Relaxed structures: amorphous Si63Al25Ba12 oxynitride with 36% N

A learned potential made each cell by melting and quenching, and DFT then relaxed it at 0 K.

A cell of the glass, with its volume free (Al10Ba5N22O39Si26), relaxed in r2SCAN+rVV10:
102
Lattice="11.0965 0 0 0 11.0965 0 0 0 11.0965" pbc="T T T"
N 0.903 0.234 0.104
O 9.488 4.307 0.413
O 10.362 6.833 0.523
Al 3.956 8.341 0.535
Si 7.888 4.623 0.624
Si 10.79 5.278 0.562
N 8.235 0.277 0.671
N 10.203 9.425 0.957
N 7.538 8.541 1.118
N 3.145 4.993 1.214
Si 2.223 10.975 1.167
O 7.238 3.337 1.274
O 2.992 9.506 1.505
Si 8.572 9.938 1.45
O 7.741 5.879 1.613
O 4.602 7.269 1.734
Si 10.596 7.934 1.679
Ba 4.872 2.589 1.848
Ba 9.471 2.119 2.048
O 0.178 4.909 2.065
Si 4.001 5.909 2.348
Si 7.81 7.303 2.348
O 0.989 7.786 2.35
Al 1.831 4.687 2.444
N 1.963 0.187 2.86
N 9.433 7.685 2.925
O 8.525 10.178 3.092
O 1.919 3.193 3.333
Al 3.32 10.056 3.264
O 4.846 10.828 3.398
N 4.826 4.961 3.498
N 2.6 6.148 3.548
O 10.942 9.785 3.702
O 7.036 7.056 3.761
Si 1.752 7.598 3.786
Si 9.469 9.109 3.931
Si 0.743 11.087 4.081
O 10.861 1.27 4.205
N 2.738 8.842 4.473
N 5.647 2.05 4.613
Al 6.07 5.833 4.566
Si 5.465 0.313 4.786
O 8.433 2.276 4.817
Si 1.44 3.345 4.862
Si 3.671 5.503 4.856
O 10.938 3.762 5.014
O 0.759 7.656 5.147
Al 10.058 2.275 5.445
Si 6.982 2.74 5.359
O 7.123 4.488 5.403
O 9.181 8.708 5.435
O 6.606 10.485 5.425
N 2.482 4.527 5.616
Ba 9.741 6.13 5.628
N 4.77 6.391 5.742
Si 1.637 8.978 5.843
N 1.109 10.634 5.809
O 4.32 0.389 6.016
N 1.782 2.198 6.134
Al 4.769 2.049 6.431
Ba 4.898 8.77 6.712
Si 0.957 0.894 6.932
N 6.536 2.559 7.045
Si 2.438 3.561 7.023
Ba 8.491 10.395 7.045
N 10.376 1.41 7.068
Al 7.331 4.358 7.249
O 2.072 8.424 7.302
O 8.949 3.617 7.47
N 3.925 3.141 7.629
O 7.966 6.075 7.748
O 1.292 4.12 8.023
Si 9.517 2.317 8.298
O 5.904 5.063 8.272
O 1.592 0.66 8.451
Al 6.446 1.85 8.816
Si 4.68 4.027 8.869
O 5.476 0.409 9.043
O 3.52 9.772 8.967
N 8.219 1.448 9.08
Si 7.008 6.083 9.059
Al 2.239 8.595 9.08
O 10.556 2.834 9.448
Si 0.838 3.696 9.519
O 3.657 5.041 9.501
O 6.545 7.499 9.649
O 9.95 10.723 9.624
O 7.616 9.812 9.687
O 5.542 3.017 9.79
O 0.745 8.969 9.835
Si 1.938 1.028 10.024
Si 4.472 10.645 9.978
Si 8.453 0.123 10.134
O 1.923 2.638 10.143
O 7.459 5.122 10.247
O 2.912 7.48 10.419
N 0.857 5.066 10.47
Al 2.622 5.685 10.701
Si 6.741 8.812 10.687
Si 10.992 10.038 10.669
N 5.217 9.456 10.935
N 3.346 0.508 10.955

A cell of the glass, with its volume free (Al10Ba5N22O39Si26), relaxed in r2SCAN+rVV10:
102
Lattice="11.0621 0 0 0 11.0621 0 0 0 11.0621" pbc="T T T"
O 9.985 0.721 0.171
O 1.257 9.846 0.229
N 1.405 2.753 0.471
Ba 5.509 0.746 0.642
N 9.305 8.917 0.66
N 7.797 2.646 0.801
Al 10.732 10.131 0.806
O 3.051 4.93 0.916
Si 8.821 1.429 1.212
N 5.861 4.401 1.151
O 7.933 0.042 1.605
O 4.522 9.5 1.836
Si 7.33 3.825 1.93
Al 4.256 4.163 1.949
Si 1.806 2.37 2.041
Si 8.692 9.683 2.059
O 3.518 2.29 2.27
O 1.21 0.959 2.543
O 9.776 1.844 2.462
N 8.335 5.069 2.63
N 10.256 10.242 2.619
Ba 10.732 5.761 2.659
O 7.576 8.689 2.767
O 5.778 0.954 3.117
O 1.469 3.63 3.095
Si 10.738 0.726 3.199
Si 4.037 9.328 3.353
N 6.875 3.264 3.563
O 3.932 4.63 3.559
N 3.068 8.014 3.676
Al 4.118 1.353 3.81
Si 8.043 4.371 4.147
O 3.499 10.768 4.094
Si 6.587 1.79 4.29
Si 2.577 4.121 4.255
Si 7.092 8.808 4.319
O 5.53 9.408 4.485
O 9.435 3.639 4.666
N 10.827 1.132 4.802
O 8.23 9.843 4.804
O 2.955 2.694 5.025
Si 2.886 7.059 5.012
N 1.974 5.473 5.106
N 8.016 1.4 5.204
O 7.245 7.494 5.223
Si 9.61 2.134 5.286
N 5.238 1.554 5.39
O 7.375 4.99 5.53
O 10.518 5.999 5.609
O 4.292 6.523 5.647
Ba 1.307 10.35 5.814
Al 5.172 10.725 5.89
Si 8.08 10.932 5.997
O 2.077 7.882 6.194
Si 0.768 5.31 6.324
Al 4.152 2.654 6.371
Si 7.251 6.373 6.393
O 0.797 3.745 6.803
O 9.699 2.43 6.929
N 6.701 10.612 6.867
O 9.406 10.829 6.941
O 10.473 8.57 7.047
O 3.822 10.534 7.037
Si 4.494 5.915 7.137
Al 10.08 6.904 7.062
N 4.47 4.207 7.281
O 6.005 6.401 7.42
N 8.429 6.4 7.58
Ba 7.327 3.002 7.728
Si 10.757 3.195 7.907
N 0.633 6.221 7.891
Al 2.028 7.454 7.889
O 4.096 1.852 7.966
Si 9.817 9.66 8.035
O 3.509 6.626 8.197
Si 3.994 0.266 8.469
Al 7.124 10.611 8.633
O 0.221 1.935 8.881
Si 4.199 3.735 8.926
N 10.054 4.272 8.914
N 8.46 9.308 8.995
N 10.987 10.387 9.019
O 8.172 0.953 9.123
O 2.109 8.687 9.098
O 5.375 10.806 9.247
Si 8.142 6.172 9.257
Si 10.886 5.628 9.389
N 2.592 0.303 9.471
Al 9.906 0.819 9.46
N 2.635 3.546 9.481
O 7.383 4.797 9.748
Si 1.467 10.054 9.689
Al 1.778 1.949 9.838
O 5.493 2.929 9.767
O 4.778 5.143 9.817
N 9.678 6.767 9.879
O 7.317 7.319 10.199
Si 8.745 8.227 10.306
Si 6.018 4.333 10.541
O 0.933 5.463 10.629
Si 2.028 4.247 10.912
Ba 4.099 7.528 11.003

A cell of the glass, with its volume free (Al10Ba5N22O39Si26), relaxed in r2SCAN+rVV10:
102
Lattice="10.9058 0 0 0 10.9058 0 0 0 10.9058" pbc="T T T"
N 2.367 3.342 0.006
Si 0.617 3.252 0.168
O 10.746 4.693 0.231
Si 5.912 1.016 0.251
O 5.804 5.053 0.484
N 2.142 0.796 0.631
O 4.669 2.035 0.562
Si 6.074 8.984 0.614
O 1.038 9.278 0.555
O 7.267 1.677 0.797
O 5.559 10.492 0.938
N 10.093 0.248 1.09
Si 3.121 2.105 1.105
O 1.242 6.836 1.235
Ba 3.488 5.662 1.457
O 9.18 6.779 1.47
Si 0.705 0.902 1.607
Al 10.668 5.879 1.562
Al 8.578 1.073 1.831
N 0.527 2.607 1.783
N 6.75 8.151 1.844
Si 1.207 8.338 1.852
O 8.975 2.695 2.522
Si 8.246 7.561 2.527
Ba 6.721 3.906 2.592
O 3.449 2.458 2.774
O 2.586 8.867 2.804
O 7.67 0.069 2.911
O 0.02 8.466 2.854
O 1.082 0.294 3.05
Si 10.434 3.224 3.104
N 10.675 4.946 3.176
O 7.417 6.408 3.439
Al 6.03 7.607 3.465
O 1.976 6.444 3.759
Si 2.11 10.236 3.8
N 8.669 8.631 3.853
N 4.615 6.65 3.962
O 3.465 0.173 4.077
Si 7.615 9.939 4.131
Si 3.907 1.747 4.279
Al 3.104 7.635 4.282
Si 0.655 5.789 4.393
O 6.106 9.149 4.435
N 5.62 1.945 4.621
O 10.623 2.571 4.572
Al 10.433 8.735 4.557
O 1.209 9.51 4.904
O 10.762 7.023 5.137
O 8.112 3.267 5.414
N 5.964 4.707 5.477
O 1.133 4.761 5.547
Si 4.961 5.997 5.54
N 7.715 0.024 5.577
O 3.085 2.226 5.65
Si 6.484 3.201 5.7
Ba 8.47 6.063 5.75
O 3.501 8.596 5.66
Si 6.211 0.829 5.873
Al 9.677 2.698 6.042
Al 5.126 9.014 6.11
O 9.902 9.541 6.16
O 5.928 7.26 6.299
O 5.103 10.741 6.423
O 3.664 5.878 6.474
Si 8.958 10.711 6.78
N 6.422 2.105 7.036
O 10.171 4.142 7.145
Si 0.827 4.701 7.133
N 9.776 1.279 7.253
Si 2.7 2.214 7.254
Ba 1.306 8.905 7.386
N 1.994 3.709 7.868
O 1.173 6.106 7.887
N 1.69 1.058 7.965
Al 6.553 7.346 7.998
Al 2.999 5.998 8.069
N 5.566 8.95 8.241
N 8.195 10.116 8.234
N 8.363 7.316 8.307
Si 0.058 1.223 8.518
Si 5.635 2.17 8.521
N 3.955 2.37 8.462
O 3.256 7.598 8.679
O 6.243 5.93 8.883
Si 6.615 10.21 8.853
Si 8.582 8.693 9.163
Si 3.02 3.59 9.292
Si 4.192 8.713 9.3
N 6.024 0.762 9.447
O 6.198 3.464 9.371
Ba 8.748 4.802 9.433
N 3.827 5.047 9.45
O 3.328 10.04 9.388
N 0.243 10.689 9.432
Al 2.077 0.244 9.718
O 10.836 2.496 9.734
Si 5.469 4.901 9.828
O 7.153 9.275 10.238
O 9.641 8.745 10.371
O 4.793 8.24 10.781
Si 10.578 9.999 10.843

A cell of the glass, with its volume free (Al11Ba5N21O38Si24), relaxed in r2SCAN+rVV10:
99
Lattice="10.752 0 0 0 10.752 0 0 0 10.752" pbc="T T T"
N 3.882 6.087 0.146
O 10.705 5.699 0.441
O 8.546 6.961 0.421
O 3.178 8.718 0.408
O 5.423 0.345 0.47
Si 0.621 0.306 0.555
Si 5.511 6.101 0.73
Si 9.279 2.424 0.78
O 2.088 0.781 0.966
N 8.564 4.032 1.008
Si 5.386 1.881 1.129
Si 9.207 5.668 1.136
Ba 7.744 9.418 1.07
N 5.792 7.579 1.647
O 10.709 10.071 1.681
O 3.963 2.27 1.792
O 5.848 4.817 1.824
Al 4.016 8.986 1.919
Ba 2.084 5.521 2.041
O 6.625 2.298 2.075
Si 7.136 3.872 2.059
Si 2.863 1.143 2.333
O 9.492 1.927 2.353
O 9.222 5.995 2.727
O 3.67 10.551 2.7
O 1.197 8.101 3.175
Si 0.015 9.317 3.196
N 1.783 2.034 3.35
O 7.542 0.272 3.422
Si 5.635 7.528 3.379
N 3.924 7.87 3.384
N 7.763 3.803 3.65
Al 10.717 2.292 3.702
N 9.263 8.915 3.72
Al 8.182 1.835 3.801
O 10.581 4.092 3.767
Si 9.166 4.842 3.885
O 6.541 8.77 3.967
O 0.832 10.399 4.125
O 6.056 6.228 4.203
Si 2.491 7.822 4.239
Si 7.876 9.687 4.333
O 2.273 6.154 4.447
O 4.075 2.409 4.618
Si 2.496 2.304 4.857
Al 6.825 4.901 4.941
N 9.564 1.799 5.056
O 8.607 5.42 5.319
O 1.832 3.648 5.522
Si 1.399 10.194 5.649
N 2.356 8.76 5.654
Si 2.055 5.272 5.813
O 2.148 0.977 5.868
O 6.046 1.261 5.904
Si 5.052 2.505 5.958
N 5.738 4.018 6.018
N 8.008 10.066 6.014
Al 9.404 0.484 6.338
O 0.702 5.912 6.485
Ba 9.407 7.748 6.581
O 0.079 10.176 6.596
Al 6.453 10.596 6.858
N 3.165 5.613 6.977
O 3.856 2.187 7.121
Ba 9.935 3.818 7.064
Al 4.904 5.215 7.134
Al 3.538 8.838 7.135
N 5.304 9.207 7.186
O 5.97 6.568 7.407
O 2.453 10.21 7.705
Si 2.829 1.069 7.764
Al 1.818 6.451 7.976
Si 6.021 8.013 8.149
N 9.395 1.296 8.158
O 1.406 1.813 8.288
O 4.973 4.208 8.549
N 6.631 0.625 8.627
N 2.917 7.863 8.632
O 7.609 8.036 8.65
O 7.569 3.252 8.786
O 9.225 5.646 8.924
N 0.35 7.563 8.856
Si 7.941 1.638 9.023
O 1.095 5.091 9.01
Al 1.435 9.009 9.002
Si 0.074 1.142 9.092
O 3.784 0.894 9.169
Si 6.228 3.97 9.509
Si 10.676 6.116 9.54
Si 5.336 1.008 9.635
Al 7.848 6.548 9.585
O 5.332 8.053 9.666
Ba 2.929 3.553 9.843
N 0.553 10.402 9.759
Si 3.793 7.611 10.096
N 6.56 5.463 10.229
N 5.544 2.619 10.374
O 8.182 1.504 10.685
N 10.702 1.905 10.72

A cell of the glass, with its volume free (Al10Ba5N22O39Si26), relaxed in r2SCAN+rVV10:
102
Lattice="11.3359 0 0 0 11.3359 0 0 0 11.3359" pbc="T T T"
O 7.017 8.749 0.19
N 1.819 1.889 0.396
O 11.09 10.368 0.432
Si 5.185 1.808 0.934
N 6.857 2.031 0.908
Al 2.959 7.561 1.045
O 3.69 5.949 1.101
N 4.321 9.18 1.088
Si 1.229 9.988 1.057
Al 7.574 3.703 1.348
O 8.394 6.86 1.333
N 6.438 5.266 1.438
N 1.39 8.362 1.516
Si 6.043 8.888 1.525
N 4.478 3.242 1.715
Si 1.315 1.474 1.912
Si 4.738 4.945 1.892
O 11.066 1.923 2.061
N 4.338 0.828 2.191
O 1.419 11.175 2.231
Si 7.261 6.486 2.446
Si 4.474 10.493 2.361
N 9.001 3.823 2.579
N 6.153 10.22 2.56
N 6.209 7.731 2.733
Ba 10.852 6.621 2.806
Si 3.886 2.251 3.041
Si 10.268 2.88 3.066
N 2.185 2.367 3.201
O 4.338 5.27 3.451
Ba 7.353 0.915 3.676
O 0.036 3.911 3.741
O 3.853 9.708 3.703
O 8.083 6.053 3.775
N 6.782 3.601 3.916
Si 8.198 4.429 4.056
Al 5.941 9.031 4.165
O 9.814 1.84 4.304
Si 1.419 3.324 4.358
O 4.664 2.313 4.495
O 2.726 0.218 5.023
Si 3.804 5.265 4.972
O 1.442 9.229 4.959
Si 2.896 9.935 5.046
Si 5.829 3.311 5.232
N 2.239 4.516 5.158
O 6.255 10.463 5.306
O 8.989 4.351 5.441
N 0.433 6.731 5.384
O 5.668 7.827 5.401
O 0.782 2.056 5.462
N 3.257 6.684 5.733
Si 10.461 1.507 5.761
O 4.949 4.536 5.877
Si 0.555 8.267 5.958
O 10.347 11.301 6.102
Si 2.028 1.106 6.171
Si 1.699 5.904 6.156
Si 4.374 7.805 6.355
N 3.804 9.466 6.402
N 6.832 2.646 6.507
O 3.047 2.174 6.747
Al 5.228 10.611 6.674
Al 8.555 3.492 6.883
O 9.95 2.388 6.984
O 1.331 0.228 7.261
N 11.323 8.837 7.354
Al 11.226 10.611 7.51
O 1.611 5.662 7.756
O 4.752 7.351 7.867
N 5.311 0.581 8.046
Si 6.268 2.168 8.024
Al 3.801 1.822 8.24
O 8.666 4.303 8.388
O 4.99 3.072 8.578
O 7.15 8.855 8.865
O 7.425 1.978 9.086
Al 5.592 8.105 9.164
O 10.901 11.155 9.15
O 2.541 1.402 9.3
Ba 3.8 5.377 9.315
Ba 0.141 2.509 9.418
Ba 11.319 7.259 9.432
N 4.706 9.721 9.629
Si 5.37 11.274 9.732
Si 9.069 4.768 9.87
O 10.669 4.821 10.08
O 8.476 6.249 10.107
Si 7.589 9.598 10.203
O 5.756 6.814 10.329
O 6.93 11.103 10.3
O 9.168 9.661 10.356
O 2.975 7.848 10.575
Si 10.182 10.929 10.568
Al 7.927 1.851 10.742
Si 2.754 0.87 10.838
N 4.563 0.989 10.846
Si 3.547 9.375 10.785
O 9.44 0.985 10.914
O 8.4 3.688 10.995
N 2.352 10.528 11.102
Al 7.234 6.599 11.25

A cell of the glass, with its volume free (Al10Ba5N22O39Si26), relaxed in r2SCAN+rVV10:
102
Lattice="11.1646 0 0 0 11.1646 0 0 0 11.1646" pbc="T T T"
O 3.48 7.455 0.175
Si 4.974 6.794 0.25
Al 3.107 9.211 0.277
Si 10.984 0.772 0.416
Al 9.886 7.005 0.393
N 6.372 0.15 0.461
Si 5.657 1.747 0.454
N 3.975 2.036 0.517
Ba 1.781 5.603 0.64
O 1.385 1.19 0.743
Al 5.694 9.637 0.706
O 4.702 5.26 0.874
N 9.688 1.631 1.033
O 6.423 3.046 1.206
O 8.402 6.639 1.213
N 5.973 7.811 1.231
O 0.072 7.869 1.154
Si 2.622 1.903 1.529
O 10.658 10.6 1.486
O 4.223 9.883 1.591
O 1.907 9.577 1.813
Ba 9.143 4.078 1.881
Si 5.547 4.275 1.892
Si 0.321 9.221 1.943
O 2.052 3.38 2.02
Si 7.11 6.901 2.087
Si 9.361 0.666 2.365
O 6.622 5.349 2.501
N 3.142 1.076 2.909
O 4.642 3.509 2.946
Al 3.147 10.412 2.88
N 8.249 10.842 3.254
N 1.731 5.795 3.39
N 9.948 6.249 3.385
Si 1.846 4.115 3.524
O 11.033 9.211 3.472
O 7.474 7.52 3.611
N 9.73 1.649 3.788
Si 3.99 2.249 3.826
N 0.155 3.945 3.951
Si 0.19 5.694 4.118
Si 8.873 7.022 4.328
O 5.325 1.495 4.454
O 3.479 9.839 4.49
Si 8.776 0.501 4.637
N 2.843 3.247 4.629
Si 10.607 2.713 4.796
Ba 6.022 9.738 4.88
Si 10.778 9.3 5.04
O 6.524 3.679 5.4
N 9.591 8.149 5.448
O 10.052 10.765 5.488
N 0.58 1.874 5.686
Si 6.211 2.105 5.7
O 1.076 9.31 5.736
N 7.722 1.188 5.816
O 0.094 6.031 5.807
O 8.533 6.005 5.802
Si 2.14 2.428 5.943
O 9.5 3.254 5.929
Al 2.607 10.353 5.983
N 3.001 0.999 6.094
Al 7.38 4.727 6.529
Si 9.964 6.797 6.475
Al 11.126 0.548 6.709
Si 8.656 2.226 6.96
N 5.377 1.802 7.163
O 2.19 3.468 7.241
Si 4.017 0.806 7.404
N 4.03 10.231 7.415
O 6.342 5.751 7.499
O 1.168 10.847 7.628
N 9.801 1.265 7.746
N 7.754 3.392 7.826
O 5.175 8.067 8.041
N 10.157 7.028 8.085
Ba 1.623 7.999 8.153
Al 6.033 2.977 8.432
O 9.546 9.762 8.37
Si 2.795 4.233 8.549
Si 6.262 6.953 8.543
O 7.623 7.826 8.606
O 2.31 5.727 8.685
Si 4.995 9.574 8.655
O 4.391 3.776 8.827
O 6.342 10.508 8.797
O 3.189 1.068 8.91
Ba 10.663 4.196 8.86
Si 9.194 8.21 8.868
Si 9.688 0.127 9.009
Al 1.626 0.023 9.288
O 8.374 0.492 9.852
N 5.933 1.924 9.913
Al 3.734 2.417 9.947
O 2.199 3.413 9.863
Si 6.786 0.416 9.964
N 11.088 0.399 9.956
O 5.724 6.464 10.004
O 2.102 9.746 10.134
O 4.703 9.427 10.297
O 9.464 8.231 10.429
O 10.469 5.422 11.067
